Relaxed surfaces of TiZn7Fe40 (P-42m)

Miller indices refer to the conventional cell with roughly a = 5.8 Å, c = 17.4 Å. A slab's termination, or an adsorbate's site, needn't be the most stable one. Unless it was free, the lattice is the bulk crystal's, which may come from another functional.

A (001) slab with C added as an adsorbate (1 C, 40 Fe, 1 Ti and 7 Zn atoms, net moment 96.1 μB), relaxed in RPBE with the first 36 atoms held:
49
Lattice="5.8599 0 0 0 5.8599 0 0 0 30.577" pbc="T T F"
Zn 2.93 0 6.055
Zn 0 2.93 6.055
Fe 0 0 6.212
Fe 2.93 2.93 6.213
Fe 1.465 1.465 7.555
Fe 4.395 1.465 7.551
Fe 1.465 4.395 7.551
Fe 4.394 4.394 7.555
Fe 0 0 8.955
Fe 2.93 0 8.97
Fe 0 2.93 8.97
Fe 2.93 2.93 8.962
Fe 1.462 1.462 10.427
Zn 4.394 1.466 10.428
Zn 1.466 4.394 10.428
Fe 4.398 4.398 10.427
Fe 0 0 11.883
Fe 2.93 0 11.915
Fe 0 2.93 11.915
Fe 2.93 2.93 11.893
Fe 1.471 1.471 13.291
Fe 4.39 1.47 13.299
Fe 1.47 4.39 13.299
Fe 4.389 4.389 13.291
Ti 0 0 14.774
Fe 2.93 0 14.774
Fe 0 2.93 14.774
Zn 2.93 2.93 14.774
Fe 1.47 1.47 16.25
Fe 4.39 4.39 16.25
Fe 4.389 1.471 16.258
Fe 1.471 4.389 16.258
Fe 2.93 0 17.633
Fe 0 2.93 17.633
Fe 0 0 17.666
Fe 2.93 2.93 17.656
Zn 1.428 1.427 19.12
Fe 4.425 1.435 19.118
Fe 1.435 4.425 19.118
Zn 4.433 4.432 19.12
Fe 2.93 2.93 20.417
Fe 2.93 0 20.626
Fe 0 2.93 20.626
Fe 0 0 20.727
Fe 1.571 1.57 21.99
Fe 4.306 1.554 21.983
Fe 1.553 4.307 21.982
Fe 4.29 4.289 21.99
C 2.929 2.931 22.372

A (001) slab with O added as an adsorbate (40 Fe, 1 O, 1 Ti and 7 Zn atoms, net moment 98.5 μB), relaxed in RPBE with the first 36 atoms held:
49
Lattice="5.8599 0 0 0 5.8599 0 0 0 30.577" pbc="T T F"
Zn 2.93 0 6.055
Zn 0 2.93 6.055
Fe 0 0 6.212
Fe 2.93 2.93 6.213
Fe 1.465 1.465 7.555
Fe 4.395 1.465 7.551
Fe 1.465 4.395 7.551
Fe 4.394 4.394 7.555
Fe 0 0 8.955
Fe 2.93 0 8.97
Fe 0 2.93 8.97
Fe 2.93 2.93 8.962
Fe 1.462 1.462 10.427
Zn 4.394 1.466 10.428
Zn 1.466 4.394 10.428
Fe 4.398 4.398 10.427
Fe 0 0 11.883
Fe 2.93 0 11.915
Fe 0 2.93 11.915
Fe 2.93 2.93 11.893
Fe 1.471 1.471 13.291
Fe 4.39 1.47 13.299
Fe 1.47 4.39 13.299
Fe 4.389 4.389 13.291
Ti 0 0 14.774
Fe 2.93 0 14.774
Fe 0 2.93 14.774
Zn 2.93 2.93 14.774
Fe 1.47 1.47 16.25
Fe 4.39 4.39 16.25
Fe 4.389 1.471 16.258
Fe 1.471 4.389 16.258
Fe 2.93 0 17.633
Fe 0 2.93 17.633
Fe 0 0 17.666
Fe 2.93 2.93 17.656
Zn 1.433 1.433 19.126
Fe 4.42 1.439 19.118
Fe 1.439 4.42 19.118
Zn 4.427 4.427 19.126
Fe 2.929 2.93 20.476
Fe 0 2.929 20.632
Fe 2.93 5.859 20.633
Fe 0 5.859 20.735
Fe 1.514 1.511 21.983
Fe 4.382 1.479 21.991
Fe 4.344 4.347 21.984
Fe 1.476 4.379 21.991
O 2.93 2.928 22.592

A (001) slab (40 Fe, 1 Ti and 7 Zn atoms, net moment 97.9 μB), relaxed in RPBE with the first 36 atoms held:
48
Lattice="5.8599 0 0 0 5.8599 0 0 0 30.577" pbc="T T F"
Zn 2.93 0 6.055
Zn 0 2.93 6.055
Fe 0 0 6.212
Fe 2.93 2.93 6.213
Fe 1.465 1.465 7.555
Fe 4.395 1.465 7.551
Fe 1.465 4.395 7.551
Fe 4.394 4.394 7.555
Fe 0 0 8.955
Fe 2.93 0 8.97
Fe 0 2.93 8.97
Fe 2.93 2.93 8.962
Fe 1.462 1.462 10.427
Zn 4.394 1.466 10.428
Zn 1.466 4.394 10.428
Fe 4.398 4.398 10.427
Fe 0 0 11.883
Fe 2.93 0 11.915
Fe 0 2.93 11.915
Fe 2.93 2.93 11.893
Fe 1.471 1.471 13.291
Fe 4.39 1.47 13.299
Fe 1.47 4.39 13.299
Fe 4.389 4.389 13.291
Ti 0 0 14.774
Fe 2.93 0 14.774
Fe 0 2.93 14.774
Zn 2.93 2.93 14.774
Fe 1.47 1.47 16.25
Fe 4.39 4.39 16.25
Fe 4.389 1.471 16.258
Fe 1.471 4.389 16.258
Fe 2.93 0 17.633
Fe 0 2.93 17.633
Fe 0 0 17.666
Fe 2.93 2.93 17.656
Zn 1.464 1.464 19.119
Fe 4.398 1.462 19.106
Fe 1.462 4.398 19.106
Zn 4.395 4.395 19.119
Fe 0 0 20.634
Fe 2.93 0 20.63
Fe 0 2.93 20.63
Fe 2.93 2.93 20.624
Fe 1.47 1.47 21.944
Fe 4.397 1.463 21.921
Fe 1.463 4.397 21.921
Fe 4.39 4.39 21.944
